Relaxed crystal structures

Ru4Ir3B3 (P63mc), relaxed in r2SCAN:
{"group": "P6_3mc", "cell": {"a": 7.485, "c": 4.801}, "sites": [["Ir", "6c", 0.4587, 0.5413, 0.318], ["Ru", "6c", 0.1213, 0.8787, -0.0298], ["Ru", "2b", "1/3", "2/3", 0.8194], ["B", "6c", 0.1893, 0.8107, 0.5665]]}

MoIr2B2 (P63/mmc), relaxed in r2SCAN:
{"group": "P6_3/mmc", "cell": {"a": 2.875, "c": 16.268}, "sites": [["Mo", "2c", "1/3", "2/3", 0.25], ["Ir", "4f", "1/3", "2/3", 0.0708], ["B", "4f", "2/3", "1/3", 0.1526]]}

Ru2Ir2B3 (P63/mmc), relaxed in r2SCAN:
{"group": "P6_3/mmc", "cell": {"a": 2.843, "c": 21.722}, "sites": [["Ru", "4f", "1/3", "2/3", 0.1846], ["Ir", "4f", "1/3", "2/3", 0.0543], ["B", "4f", "2/3", "1/3", 0.1172], ["B", "2d", "2/3", "1/3", 0.25]]}

RuIr2B2 (P-6m2), relaxed in r2SCAN:
{"group": "P-6m2", "cell": {"a": 2.791, "c": 8.441}, "sites": [["Ru", "1a", 0, 0, 0], ["Ir", "2g", 0, 0, 0.344], ["B", "2h", "1/3", "2/3", 0.1784]]}

IrB (I41md), relaxed in r2SCAN:
{"group": "I4_1md", "cell": {"a": 2.838, "c": 10.516}, "sites": [["Ir", "4a", 0, 0, 0], ["B", "4a", 0, 0, 0.4118]]}

Ru3Ir4B5 (P-6m2), relaxed in r2SCAN:
{"group": "P-6m2", "cell": {"a": 2.839, "c": 18.911}, "sites": [["Ru", "1c", "1/3", "2/3", 0], ["B", "2i", "2/3", "1/3", 0.0775], ["Ir", "2h", "1/3", "2/3", 0.1502], ["Ir", "2i", "2/3", "1/3", 0.275], ["B", "2h", "1/3", "2/3", 0.3472], ["Ru", "2i", "2/3", "1/3", 0.4249], ["B", "1d", "1/3", "2/3", 0.5]]}
